Relaxed point defects in W3MoSe8 (P-6m2)

Each is one defect in a periodic cell, named by the atoms that it adds and removes. Nearby atoms may have rearranged, and its site needn't be the most stable one. Unless it was free, the lattice is the bulk crystal's, which may come from another functional.

One interstitial H atom (HMo19Se152W57, charge +1), relaxed in r2SCAN+rVV10:
229
Lattice="11.5542 8.5767 0 -1.6506 14.2946 0 4.9518 -2.8589 26.271" pbc="T T T"
Se 1.652 4.758 1.653
Se 4.953 4.768 1.653
Se 0 7.611 1.654
Se 3.294 7.622 1.653
Se 6.59 7.626 1.655
Se 9.873 7.639 1.669
Se 1.649 10.48 1.658
Se 4.944 10.484 1.654
Se 8.243 10.486 1.655
Se 11.553 10.482 1.658
Se 3.307 13.343 1.654
Se 6.6 13.34 1.655
Se 9.901 13.333 1.653
Se 0.025 13.355 1.669
Se 1.657 16.205 1.655
Se 4.955 16.203 1.653
Se 8.249 16.19 1.654
Se 9.902 19.024 1.67
Se 6.599 19.059 1.66
Se 1.653 2.861 4.906
Se 4.954 2.86 4.906
Se 3.303 5.719 4.906
Se 6.604 5.719 4.906
Se 1.653 8.578 4.907
Se 4.954 8.578 4.906
Se 8.255 8.578 4.907
Se 11.556 8.578 4.907
Se 0.002 11.436 4.907
Se 3.303 11.436 4.906
Se 6.604 11.437 4.906
Se 9.906 11.437 4.907
Se 1.653 14.296 4.907
Se 4.954 14.296 4.906
Se 8.255 14.296 4.907
Se 11.556 14.296 4.907
Se 6.604 17.155 4.907
Se 9.905 17.154 4.907
Se 8.255 20.014 4.907
W 3.302 1.906 6.57
W 1.651 4.765 6.57
W 4.952 4.764 6.57
W 8.253 4.764 6.57
W 3.302 7.623 6.57
W 6.603 7.623 6.57
W 9.904 7.623 6.57
W 1.651 10.482 6.57
W 4.952 10.482 6.57
W 8.253 10.482 6.57
W 11.555 10.482 6.57
W 0.001 13.341 6.57
W 3.302 13.341 6.57
W 6.603 13.341 6.57
W 9.904 13.341 6.57
W 4.952 16.2 6.57
W 8.253 16.2 6.57
W 11.555 16.2 6.57
W 9.904 19.059 6.57
Se 1.653 2.861 8.235
Se 4.954 2.86 8.235
Se 3.303 5.719 8.235
Se 6.604 5.719 8.235
Se 9.905 5.719 8.235
Se 1.653 8.578 8.235
Se 4.954 8.578 8.235
Se 8.255 8.578 8.235
Se 11.556 8.578 8.235
Se 3.303 11.437 8.235
Se 6.604 11.437 8.235
Se 9.906 11.437 8.235
Se 1.653 14.296 8.235
Se 4.954 14.295 8.235
Se 8.255 14.296 8.235
Se 11.556 14.296 8.235
Se 6.604 17.154 8.235
Se 9.905 17.155 8.235
Se 11.556 20.014 8.235
Se 3.3 1.905 11.474
Se 1.649 4.764 11.474
Se 4.95 4.764 11.474
Se 8.252 4.764 11.474
Se 3.3 7.623 11.474
Se 6.601 7.623 11.474
Se 9.902 7.623 11.474
Se 13.203 7.623 11.474
Se 1.649 10.482 11.474
Se 4.95 10.482 11.474
Se 8.251 10.482 11.474
Se 11.553 10.482 11.474
Se 3.299 13.341 11.474
Se 6.601 13.34 11.474
Se 9.902 13.341 11.474
Se 4.95 16.199 11.474
Se 8.251 16.2 11.474
Se 11.552 16.199 11.474
Se 9.902 19.059 11.474
Mo 3.301 0.001 13.136
Mo 4.951 2.86 13.136
Mo 8.252 2.859 13.135
Mo 3.301 5.718 13.135
Mo 6.602 5.719 13.135
Mo 9.903 5.719 13.135
Mo 1.65 8.577 13.135
Mo 4.951 8.577 13.135
Mo 8.253 8.577 13.135
Mo 11.554 8.577 13.135
Mo 3.301 11.436 13.136
Mo 6.602 11.436 13.135
Mo 9.903 11.436 13.135
Mo 13.205 11.436 13.136
Mo 4.951 14.295 13.136
Mo 8.252 14.295 13.135
Mo 11.553 14.295 13.135
Mo 9.903 17.154 13.135
Mo 11.554 20.013 13.135
Se 3.3 1.905 14.797
Se 6.601 1.905 14.797
Se 4.95 4.764 14.797
Se 8.252 4.764 14.797
Se 3.3 7.623 14.797
Se 6.601 7.623 14.797
Se 9.902 7.623 14.797
Se 13.204 7.623 14.797
Se 1.649 10.482 14.797
Se 4.95 10.481 14.797
Se 8.252 10.482 14.797
Se 11.553 10.482 14.797
Se 3.3 13.34 14.797
Se 6.601 13.34 14.797
Se 9.902 13.341 14.797
Se 13.203 13.341 14.797
Se 8.251 16.2 14.797
Se 11.552 16.2 14.797
Se 9.902 19.059 14.797
Se 3.303 0.002 18.033
Se 4.954 2.86 18.033
Se 8.255 2.86 18.033
Se 3.303 5.719 18.033
Se 6.605 5.719 18.033
Se 9.906 5.719 18.033
Se 13.207 5.719 18.033
Se 4.954 8.578 18.033
Se 8.255 8.578 18.033
Se 11.556 8.578 18.033
Se 3.303 11.437 18.033
Se 6.604 11.437 18.033
Se 9.905 11.437 18.033
Se 13.207 11.437 18.033
Se 4.954 14.296 18.033
Se 8.255 14.296 18.033
Se 11.555 14.295 18.033
Se 9.905 17.155 18.033
Se 13.206 17.155 18.033
W 4.952 -0.953 19.698
W 3.302 1.906 19.698
W 6.603 1.906 19.698
W 4.952 4.764 19.698
W 8.254 4.764 19.698
W 11.554 4.764 19.698
W 3.302 7.623 19.698
W 6.603 7.623 19.698
W 9.904 7.623 19.698
W 13.205 7.624 19.698
W 4.952 10.482 19.698
W 8.253 10.482 19.698
W 11.554 10.482 19.698
W 6.603 13.341 19.698
W 9.903 13.341 19.698
W 13.205 13.341 19.698
W 8.253 16.2 19.698
W 11.554 16.199 19.698
W 13.205 19.059 19.698
Se 6.604 0.002 21.361
Se 4.954 2.861 21.361
Se 8.255 2.86 21.361
Se 3.303 5.718 21.36
Se 6.605 5.719 21.361
Se 9.906 5.719 21.361
Se 13.206 5.719 21.36
Se 4.954 8.578 21.36
Se 8.255 8.578 21.361
Se 11.556 8.578 21.361
Se 14.857 8.579 21.361
Se 3.303 11.437 21.36
Se 6.605 11.437 21.36
Se 9.906 11.437 21.361
Se 13.207 11.437 21.361
Se 8.255 14.296 21.361
Se 11.556 14.295 21.361
Se 9.905 17.155 21.361
Se 13.206 17.154 21.36
Se 4.95 -0.954 24.587
Se 6.603 1.899 24.592
Se 9.905 1.909 24.591
Se 4.951 4.752 24.591
Se 8.246 4.763 24.591
Se 11.541 4.767 24.589
Se 6.601 7.621 24.586
Se 9.896 7.625 24.591
Se 13.195 7.628 24.59
Se 4.977 10.497 24.575
Se 8.259 10.484 24.59
Se 11.552 10.481 24.589
Se 14.853 10.475 24.591
Se 6.609 13.347 24.59
Se 9.906 13.344 24.591
Se 13.2 13.331 24.59
Se 11.55 16.2 24.584
Se 14.854 16.165 24.574
Se 13.174 19.075 24.575
W 4.952 -2.848 26.258
W 6.604 -0.007 26.258
W 4.953 2.85 26.258
W 8.253 2.859 26.258
W 11.559 2.865 26.258
W 6.595 5.719 26.258
W 9.895 5.721 26.258
W 13.188 5.726 26.258
W 4.961 8.571 26.257
W 8.246 8.581 26.258
W 11.547 8.58 26.258
W 14.853 8.569 26.258
W 6.616 11.445 26.258
W 9.909 11.44 26.258
W 13.204 11.43 26.258
W 8.259 14.3 26.258
W 11.56 14.299 26.258
W 14.855 14.277 26.258
W 13.194 17.146 26.257
H 14.854 18.115 26.254

One interstitial H atom (HMo19Se152W57, charge -1), loosely relaxed in r2SCAN+rVV10:
229
Lattice="11.5542 8.5767 0 -1.6506 14.2946 0 4.9518 -2.8589 26.271" pbc="T T T"
W 1.648 2.856 0.008
W -0.002 5.715 0.007
W 3.298 5.715 0.008
W 6.599 5.716 0.008
W 1.647 8.575 0.007
W 4.95 8.576 0.007
W 8.25 8.574 0.007
W 11.552 8.574 0.008
W -0.003 11.434 0.007
W 3.299 11.433 0.007
W 6.599 11.433 0.008
W 9.901 11.433 0.008
W 1.646 14.292 0.008
W 4.949 14.292 0.008
W 8.25 14.292 0.007
W 3.299 17.151 0.008
W 6.599 17.151 0.008
W 9.9 17.151 0.007
W 8.25 20.011 0.008
Se 1.649 4.763 1.671
Se 4.95 4.763 1.672
Se -0.003 7.621 1.671
Se 3.299 7.623 1.67
Se 6.601 7.622 1.672
Se 9.901 7.622 1.672
Se 1.649 10.481 1.671
Se 4.95 10.481 1.672
Se 8.251 10.48 1.672
Se 11.553 10.481 1.672
Se -0.002 13.34 1.673
Se 3.299 13.34 1.672
Se 6.6 13.34 1.672
Se 9.902 13.34 1.671
Se 1.649 16.198 1.672
Se 4.95 16.198 1.672
Se 8.251 16.198 1.672
Se 6.601 19.058 1.672
Se 9.902 19.057 1.671
Se 1.655 2.857 4.914
Se 4.955 2.853 4.913
Se 3.309 5.715 4.905
Se 6.614 5.71 4.912
Se 1.616 8.549 4.895
Se 4.98 8.553 4.906
Se 8.269 8.569 4.911
Se 11.567 8.567 4.914
Se 0.009 11.428 4.909
Se 6.613 11.432 4.895
Se 9.903 11.423 4.916
Se 3.307 11.453 4.899
Se 1.658 14.29 4.909
Se 4.957 14.294 4.914
Se 8.25 14.285 4.917
Se 11.551 14.28 4.912
Se 6.607 17.148 4.909
Se 9.898 17.143 4.913
Se 8.265 20.005 4.917
W 3.305 1.899 6.577
W 1.659 4.772 6.578
W 4.96 4.769 6.577
W 8.263 4.754 6.579
W 3.291 7.599 6.58
W 6.632 7.612 6.58
W 9.916 7.621 6.58
H 3.31 9.544 6.584
W 1.638 10.467 6.582
W 4.999 10.496 6.582
W 8.247 10.476 6.58
W 11.559 10.477 6.579
W 0.016 13.334 6.58
W 6.602 13.324 6.58
W 9.905 13.33 6.579
W 3.308 13.351 6.58
W 4.965 16.202 6.578
W 8.25 16.196 6.58
W 11.539 16.184 6.58
W 9.919 19.051 6.581
Se 1.657 2.859 8.242
Se 4.953 2.856 8.241
Se 6.61 5.707 8.247
Se 9.913 5.71 8.245
Se 11.567 8.569 8.246
Se 9.906 11.423 8.244
Se 1.657 14.294 8.25
Se 4.956 14.297 8.246
Se 8.251 14.285 8.243
Se 11.553 14.277 8.248
Se 9.896 17.143 8.249
Se 3.31 5.711 8.253
Se 1.615 8.547 8.269
Se 4.979 8.55 8.259
Se 8.269 8.569 8.252
Se 6.614 11.433 8.268
Se 3.307 11.455 8.265
Se 6.604 17.148 8.25
Se 11.562 20.006 8.253
Se 3.3 1.903 11.48
Se 1.65 4.762 11.481
Se 4.95 4.762 11.48
Se 8.252 4.762 11.48
Se 3.3 7.622 11.481
Se 6.602 7.621 11.479
Se 9.902 7.622 11.479
Se 13.203 7.621 11.479
Se 1.649 10.48 11.481
Se 4.95 10.481 11.479
Se 8.251 10.48 11.479
Se 11.553 10.481 11.48
Se 3.299 13.34 11.48
Se 6.6 13.338 11.479
Se 9.902 13.339 11.481
Se 4.949 16.197 11.48
Se 8.25 16.197 11.48
Se 11.552 16.196 11.481
Se 9.902 19.056 11.48
Mo 3.296 -0.004 13.142
Mo 4.95 2.856 13.143
Mo 8.248 2.856 13.143
Mo 3.298 5.714 13.143
Mo 6.6 5.715 13.142
Mo 9.901 5.716 13.142
Mo 1.646 8.574 13.144
Mo 4.951 8.576 13.142
Mo 8.249 8.573 13.143
Mo 11.552 8.573 13.143
Mo 3.299 11.432 13.143
Mo 6.598 11.431 13.142
Mo 9.9 11.432 13.143
Mo 13.202 11.433 13.143
Mo 4.949 14.291 13.143
Mo 8.249 14.291 13.143
Mo 11.552 14.291 13.143
Mo 9.9 17.15 13.143
Mo 11.551 20.01 13.143
Se 3.3 1.903 14.805
Se 6.601 1.903 14.806
Se 4.95 4.763 14.805
Se 8.252 4.763 14.805
Se 3.3 7.622 14.805
Se 6.601 7.621 14.805
Se 9.902 7.622 14.805
Se 13.202 7.621 14.806
Se 1.649 10.481 14.806
Se 4.949 10.481 14.806
Se 8.25 10.48 14.806
Se 11.552 10.48 14.805
Se 3.298 13.34 14.805
Se 6.6 13.338 14.805
Se 9.901 13.339 14.804
Se 13.204 13.34 14.806
Se 8.25 16.198 14.804
Se 11.551 16.198 14.806
Se 9.901 19.057 14.805
Se 3.305 0 18.038
Se 4.955 2.859 18.038
Se 8.257 2.86 18.038
Se 3.305 5.718 18.038
Se 6.606 5.719 18.038
Se 9.907 5.719 18.038
Se 13.209 5.718 18.038
Se 4.955 8.577 18.038
Se 8.257 8.577 18.038
Se 11.558 8.577 18.038
Se 3.305 11.436 18.038
Se 6.606 11.436 18.038
Se 9.907 11.436 18.039
Se 13.208 11.436 18.038
Se 4.956 14.295 18.038
Se 8.257 14.295 18.038
Se 11.557 14.295 18.038
Se 9.907 17.154 18.038
Se 13.208 17.154 18.038
W 4.956 -0.952 19.702
W 3.305 1.907 19.702
W 6.607 1.907 19.702
W 4.956 4.766 19.702
W 8.257 4.766 19.702
W 11.559 4.766 19.702
W 3.305 7.624 19.702
W 6.607 7.625 19.702
W 9.908 7.625 19.702
W 13.209 7.625 19.702
W 4.956 10.484 19.702
W 8.257 10.483 19.703
W 11.558 10.484 19.702
W 6.607 13.342 19.702
W 9.908 13.342 19.702
W 13.209 13.343 19.702
W 8.257 16.202 19.702
W 11.558 16.201 19.702
W 13.209 19.06 19.702
Se 6.606 0.001 21.365
Se 4.955 2.86 21.365
Se 8.256 2.86 21.365
Se 3.305 5.718 21.366
Se 6.606 5.718 21.366
Se 9.907 5.719 21.366
Se 13.209 5.719 21.366
Se 4.955 8.577 21.366
Se 8.257 8.577 21.366
Se 11.558 8.578 21.366
Se 14.859 8.578 21.366
Se 3.305 11.436 21.366
Se 6.606 11.436 21.366
Se 9.907 11.436 21.366
Se 13.208 11.437 21.366
Se 8.256 14.295 21.366
Se 11.557 14.295 21.366
Se 9.907 17.154 21.366
Se 13.208 17.154 21.366
Se 4.95 -0.955 24.615
Se 6.601 1.904 24.614
Se 9.902 1.904 24.615
Se 4.949 4.763 24.613
Se 8.252 4.763 24.615
Se 11.552 4.762 24.614
Se 6.601 7.622 24.614
Se 9.902 7.622 24.613
Se 13.203 7.622 24.614
Se 4.949 10.481 24.614
Se 8.251 10.481 24.615
Se 11.552 10.48 24.614
Se 14.854 10.48 24.614
Se 6.601 13.339 24.615
Se 9.902 13.34 24.614
Se 13.202 13.339 24.614
Se 11.552 16.199 24.615
Se 14.853 16.198 24.614
Se 13.203 19.058 24.614

One interstitial H atom (HMo19Se152W57, atomic moments summing to 0.9 μB), relaxed in r2SCAN+rVV10:
229
Lattice="11.5542 8.5767 0 -1.6506 14.2946 0 4.9518 -2.8589 26.271" pbc="T T T"
W -0.001 0 0.002
W 1.65 2.859 0.001
W 0 5.718 0.001
W 3.301 5.718 0.002
W 6.602 5.719 0.001
W 1.651 8.576 0.002
W 4.951 8.576 0.002
W 8.252 8.577 0.002
W 0 11.436 0.002
W 3.3 11.437 0.002
W 6.602 11.436 0.002
W 9.903 11.436 0.002
W 1.65 14.295 0.001
W 4.952 14.296 0.001
W 8.253 14.295 0.002
W 3.301 17.154 0.001
W 6.602 17.154 0.002
W 9.904 17.154 0.003
W 8.253 20.013 0.002
Se 1.648 4.763 1.666
Se 4.951 4.763 1.666
Se -0.001 7.622 1.668
Se 3.299 7.621 1.668
Se 6.6 7.622 1.668
Se 9.901 7.622 1.667
Se 1.649 10.481 1.666
Se 4.95 10.481 1.666
Se 8.251 10.481 1.667
Se 11.552 10.481 1.666
Se -0.002 13.341 1.666
Se 3.299 13.342 1.665
Se 6.601 13.341 1.666
Se 9.902 13.34 1.666
Se 1.649 16.199 1.666
Se 4.95 16.2 1.666
Se 8.251 16.199 1.667
Se 6.6 19.058 1.666
Se 9.902 19.058 1.667
Se 1.649 2.86 4.922
Se 4.963 2.861 4.92
Se 3.308 5.668 4.861
Se 6.608 5.716 4.917
Se 1.66 8.572 4.922
Se 4.954 8.569 4.922
Se 8.254 8.576 4.917
Se 11.56 8.575 4.917
Se 0.005 11.439 4.905
Se 6.608 11.438 4.905
Se 9.904 11.433 4.918
Se 3.307 11.503 4.886
Se 1.648 14.312 4.914
Se 4.966 14.309 4.915
Se 8.262 14.295 4.919
Se 11.561 14.293 4.917
Se 6.615 17.157 4.915
Se 9.916 17.154 4.917
Se 8.261 20.013 4.92
W 3.303 1.911 6.582
W 1.674 4.77 6.582
W 4.939 4.768 6.582
W 8.256 4.76 6.582
W 3.302 7.477 6.583
W 6.61 7.612 6.582
W 9.907 7.624 6.582
H 3.309 9.591 6.584
W 1.667 10.543 6.582
W 4.942 10.538 6.582
W 8.246 10.481 6.582
W 11.552 10.475 6.582
W 0.008 13.337 6.582
W 6.606 13.336 6.582
W 9.91 13.335 6.582
W 3.304 13.376 6.582
W 4.966 16.202 6.582
W 8.261 16.202 6.582
W 11.557 16.19 6.583
W 9.918 19.059 6.582
Se 1.649 2.86 8.242
Se 4.963 2.861 8.244
Se 6.608 5.716 8.248
Se 9.911 5.718 8.244
Se 1.659 8.573 8.244
Se 4.955 8.569 8.244
Se 8.254 8.576 8.247
Se 11.56 8.575 8.247
Se 9.904 11.433 8.246
Se 1.648 14.312 8.25
Se 4.966 14.309 8.25
Se 8.262 14.296 8.245
Se 11.56 14.293 8.248
Se 6.615 17.157 8.249
Se 9.915 17.155 8.248
Se 3.308 5.668 8.304
Se 6.608 11.438 8.259
Se 3.307 11.503 8.278
Se 11.559 20.016 8.259
Se 3.3 1.906 11.475
Se 1.649 4.764 11.473
Se 4.951 4.763 11.474
Se 8.251 4.764 11.475
Se 3.3 7.622 11.472
Se 6.601 7.622 11.472
Se 9.902 7.623 11.474
Se 13.204 7.623 11.475
Se 1.65 10.481 11.474
Se 4.95 10.481 11.475
Se 8.251 10.482 11.474
Se 11.553 10.482 11.475
Se 3.3 13.343 11.475
Se 6.601 13.341 11.475
Se 9.903 13.341 11.474
Se 4.951 16.2 11.475
Se 8.252 16.2 11.474
Se 11.553 16.199 11.472
Se 9.903 19.059 11.473
Mo 3.301 0.001 13.137
Mo 4.952 2.86 13.137
Mo 8.253 2.86 13.136
Mo 3.301 5.718 13.135
Mo 6.602 5.719 13.137
Mo 9.904 5.718 13.136
Mo 1.651 8.575 13.135
Mo 4.951 8.575 13.136
Mo 8.252 8.578 13.135
Mo 11.554 8.577 13.136
Mo 3.301 11.437 13.136
Mo 6.601 11.436 13.136
Mo 9.903 11.436 13.136
Mo 13.205 11.437 13.137
Mo 4.952 14.296 13.137
Mo 8.253 14.295 13.136
Mo 11.555 14.295 13.136
Mo 9.904 17.154 13.135
Mo 11.554 20.013 13.135
Se 3.3 1.906 14.799
Se 6.601 1.906 14.799
Se 4.95 4.765 14.799
Se 8.252 4.764 14.798
Se 3.3 7.622 14.798
Se 6.601 7.623 14.798
Se 9.902 7.623 14.797
Se 13.203 7.622 14.798
Se 1.65 10.481 14.797
Se 4.95 10.481 14.797
Se 8.251 10.482 14.797
Se 11.553 10.482 14.798
Se 3.3 13.341 14.799
Se 6.601 13.34 14.798
Se 9.902 13.341 14.798
Se 13.204 13.341 14.799
Se 8.252 16.2 14.797
Se 11.552 16.2 14.798
Se 9.903 19.058 14.797
Se 3.303 0.001 18.035
Se 4.954 2.86 18.034
Se 8.255 2.86 18.034
Se 3.303 5.719 18.034
Se 6.604 5.719 18.034
Se 9.906 5.72 18.035
Se 13.207 5.719 18.035
Se 4.954 8.578 18.035
Se 8.255 8.578 18.035
Se 11.557 8.578 18.035
Se 3.303 11.437 18.035
Se 6.604 11.437 18.035
Se 9.905 11.437 18.035
Se 13.207 11.437 18.034
Se 4.954 14.296 18.035
Se 8.255 14.296 18.034
Se 11.556 14.296 18.035
Se 9.905 17.155 18.034
Se 13.207 17.155 18.035
W 4.952 -0.953 19.699
W 3.302 1.906 19.699
W 6.603 1.906 19.699
W 4.952 4.764 19.699
W 8.254 4.764 19.699
W 11.555 4.764 19.699
W 3.301 7.623 19.699
W 6.603 7.623 19.699
W 9.904 7.623 19.699
W 13.205 7.623 19.699
W 4.952 10.482 19.699
W 8.253 10.482 19.699
W 11.555 10.482 19.699
W 6.603 13.341 19.699
W 9.904 13.341 19.699
W 13.205 13.341 19.699
W 8.253 16.2 19.699
W 11.554 16.2 19.699
W 13.205 19.059 19.699
Se 6.604 0.002 21.363
Se 4.954 2.861 21.363
Se 8.255 2.86 21.363
Se 3.303 5.719 21.364
Se 6.604 5.719 21.363
Se 9.906 5.719 21.364
Se 13.207 5.719 21.364
Se 4.954 8.578 21.364
Se 8.255 8.578 21.364
Se 11.556 8.578 21.364
Se 14.857 8.578 21.364
Se 3.303 11.437 21.364
Se 6.604 11.437 21.364
Se 9.906 11.437 21.364
Se 13.207 11.437 21.364
Se 8.255 14.296 21.364
Se 11.556 14.296 21.364
Se 9.906 17.155 21.364
Se 13.206 17.154 21.364
Se 4.949 -0.954 24.608
Se 6.601 1.905 24.607
Se 9.901 1.905 24.607
Se 4.95 4.764 24.608
Se 8.251 4.763 24.608
Se 11.552 4.764 24.608
Se 6.6 7.622 24.609
Se 9.901 7.622 24.609
Se 13.203 7.622 24.608
Se 4.949 10.481 24.608
Se 8.251 10.481 24.608
Se 11.553 10.481 24.608
Se 14.853 10.482 24.608
Se 6.6 13.34 24.607
Se 9.902 13.341 24.607
Se 13.203 13.341 24.608
Se 11.552 16.199 24.608
Se 14.854 16.199 24.609
Se 13.202 19.058 24.609
